Relaxed point defects in Cu2CdSnSe3S (Cm)

Each is one defect in a periodic cell, named by the atoms that it adds and removes. Nearby atoms may have rearranged, and its site needn't be the most stable one. Unless it was free, the lattice is the bulk crystal's, which may come from another functional.

One interstitial Li atom (Cd6Cu12LiS6Se18Sn6, charge -1), relaxed in r2SCAN:
49
Lattice="4.052 -8.1832 -5.6634 4.1202 -8.1832 5.6595 -8.1722 -8.1832 0.0039" pbc="T T T"
S -0.165 -12.26 -4.444
S 3.948 -8.166 -4.38
Cd 1.915 -12.186 -2.973
Cd -2.117 -16.36 -2.894
Sn -2.092 -12.248 -2.894
Sn 2.009 -8.162 -2.828
Se 2.138 -18.491 -1.436
Se 2.16 -14.282 -1.424
Se -2.062 -18.449 -1.257
Se -2.079 -14.26 -1.273
Se 6.141 -14.318 -1.299
Se -2.125 -10.24 -1.289
Se 2.034 -10.192 -1.258
Se -2.136 -6.077 -1.292
Se 2.035 -6.156 -1.242
Se -6.307 -10.224 -1.121
Cu 0.066 -14.319 -0.183
Cu 0.078 -18.352 -0.142
Cu -0.073 -6.279 -0.06
Cu 4.08 -18.509 0.016
Cu 4.099 -14.21 0.027
Cu -4.201 -10.348 0.023
Cu -0.066 -10.139 -0.013
Cu -4.222 -6.025 0.014
Cu -4.106 -14.28 0.127
Cu 4.074 -10.282 0.116
Cu -0.06 -22.526 0.182
Cu -0.11 -1.999 0.232
S 0.449 -16.32 0.726
Se 0.055 -12.292 1.116
Se -0.039 -20.364 1.231
Se 4.182 -16.369 1.164
S -4.177 -12.289 1.228
S 4.008 -12.279 1.224
Se -4.076 -8.189 1.156
S -0.193 -8.199 1.15
Se 0.029 -4.188 1.205
Se -4.005 -16.376 1.345
Sn -1.465 -16.484 2.6
Cd 1.842 -8.168 2.592
Cd 2.008 -16.344 2.688
Cd -2.092 -12.45 2.701
Sn 2.062 -12.258 2.744
Sn -6.092 -12.273 2.779
Sn -2.068 -8.197 2.773
Cd 5.997 -12.2 2.854
Li -3.918 -16.384 4.216
Se -2.14 -14.404 4.417
Se 2.072 -10.218 4.357

One interstitial Li atom (Cd6Cu12LiS6Se18Sn6, atomic moments summing to 0.7 μB), loosely relaxed in r2SCAN:
49
Lattice="4.052 -8.1832 -5.6634 4.1202 -8.1832 5.6595 -8.1722 -8.1832 0.0039" pbc="T T T"
S 3.996 -8.202 -4.484
S -0.068 -12.253 -4.448
Cd -2.12 -16.377 -2.958
Cd 2.008 -12.268 -2.959
Sn -2.006 -12.276 -2.912
Sn 2.082 -8.214 -2.91
Se -2.036 -18.437 -1.294
Se 2.078 -18.376 -1.325
Se -2.057 -14.302 -1.322
Se 2.09 -14.333 -1.32
Se 6.135 -14.233 -1.284
Se -2.061 -10.268 -1.307
Se -6.136 -10.224 -1.329
Se 2.039 -10.221 -1.299
Se -2.072 -6.18 -1.25
Se 2.049 -6.223 -1.275
Cu 0.017 -14.431 -0.081
Cu -0.003 -22.623 0.023
Cu 4.068 -18.493 0.039
Cu 0.028 -18.311 -0.036
Cu -4.089 -14.201 -0.001
Cu 4.097 -14.153 0.032
Cu -4.092 -10.366 0.016
Cu 4.084 -10.338 -0.01
Cu -0.023 -10.121 -0.014
Cu -0.018 -6.28 -0.01
Cu -0.019 -1.953 -0.005
Cu -4.109 -6.017 0.054
Se 0.106 -20.456 1.13
S 0.068 -16.359 1.086
Se 4.187 -16.338 1.145
Se -0.01 -12.3 1.063
Se 0.071 -4.121 1.115
Se -4.033 -16.38 1.199
S -4.155 -12.291 1.208
Se -4.032 -8.207 1.15
S -0.076 -8.203 1.184
S 4.049 -12.231 1.277
Cd -1.954 -20.564 2.743
Cd 2.043 -16.387 2.695
Sn -1.83 -16.262 2.736
Sn 1.967 -12.384 2.744
Cd -2.088 -12.262 2.708
Sn -6.091 -12.247 2.741
Sn -2.001 -8.174 2.748
Cd 1.932 -8.078 2.723
Li 4.113 -10.227 2.769
Se 2.067 -10.252 4.314
Se -2.011 -14.264 4.42

One interstitial Li atom (Cd12Cu24LiS12Se36Sn12, charge +1), relaxed in r2SCAN:
97
Lattice="-12.2924 0 -5.6556 0.0682 -8.1832 11.3229 0.0682 8.1832 11.3229" pbc="T T T"
Cd -10.282 0.003 -2.925
Se -10.219 -2.087 -1.295
Se -10.221 2.092 -1.29
Cu -8.17 -1.93 -0.004
Cu -8.174 1.918 -0.001
Cu -12.254 2.2 0.04
Se -12.172 0.018 1.155
S -8.218 -0.007 1.204
Se -3.993 0.01 1.151
S -0.051 -0.012 1.198
Cd -10.222 -4.062 2.716
Sn -10.146 -0.025 2.745
Cd -6.145 -0.016 2.714
Cd -10.103 3.965 2.729
Sn -1.976 -0.002 2.754
Se -6.107 2.076 4.346
Se -10.178 6.193 4.294
Se -10.178 -6.134 4.393
Se -6.097 -2.089 4.363
Se -10.176 -2.005 4.375
Se -2.004 -2.004 4.359
Se -10.183 1.956 4.392
Se -1.999 2.003 4.369
Cu -4.064 1.91 5.643
Cu -8.129 -5.999 5.682
Cu -8.134 -2.162 5.677
Cu 0.032 -2.154 5.675
Cu -12.22 -1.934 5.677
Cu -4.053 -1.93 5.658
Cu -8.133 2.153 5.679
Cu -8.151 6.021 5.684
Se -12.133 -4.087 6.821
Se -3.965 -4.086 6.803
Se -8.048 -0.003 6.817
Se -12.151 4.091 6.801
Se -4.024 4.082 6.764
S -8.179 -4.08 6.891
S -0.01 -4.088 6.874
S -4.098 -0.005 6.862
S -8.219 4.085 6.868
S -0.026 4.123 6.951
Sn -10.113 -4.093 8.422
Cd -6.099 -4.092 8.389
Sn -1.948 -4.076 8.403
Cd -10.186 -0.004 8.393
Sn -6.024 0 8.407
Cd -2.029 -0.041 8.369
Sn -2.071 3.977 8.409
Sn -10.142 4.097 8.416
Cd -6.156 4.09 8.38
Se -6.062 -6.187 10.016
Se -1.968 -6.065 10.039
Se -10.146 -2.09 10.037
Se -1.968 -2.094 10.033
Se -6.041 -2.001 10.02
Se -6.047 2.009 10.01
Se -10.149 2.088 10.022
Se -1.992 6.081 9.958
Se -6.053 6.177 10.01
Se -1.983 2.032 10.05
Cu 0.069 -6.25 11.35
Cu -4.027 -6.018 11.33
Cu -4.011 -2.169 11.337
Cu -8.088 -1.921 11.31
Cu -8.093 1.947 11.307
Cu 0.063 1.914 11.35
Cu -4.029 2.151 11.349
Cu -4.032 6.032 11.348
Cu 0.055 6.242 11.313
Se -7.978 -4.088 12.436
S -4.052 -4.096 12.536
Se -12.093 0 12.53
S -8.099 0.013 12.495
Se -3.918 -0.011 12.479
S 0.029 -0.014 12.542
Se -8.018 4.097 12.462
S -4.06 4.09 12.532
Sn -5.98 -4.1 14.071
Cd -1.981 -4.098 14.054
Li -12.164 -2.051 14.091
Cd -6.041 0.009 14.056
Sn -1.901 0.002 14.081
Sn -9.975 0.106 14.065
Sn -6.001 4.103 14.065
Cd -1.992 4.092 14.05
Se -6.054 -2.092 15.678
Se -1.948 -2.005 15.689
Se -1.942 2.004 15.689
Se -6.03 2.101 15.676
Cu 0.095 -2.166 16.972
Cu -4.01 -1.928 16.971
Cu -3.993 1.941 16.983
Cu 0.098 2.174 16.986
Se -8.012 0.013 18.127
S -4.07 0.001 18.165
Sn -5.994 -0.003 19.726
Cd -2.067 0.105 19.703
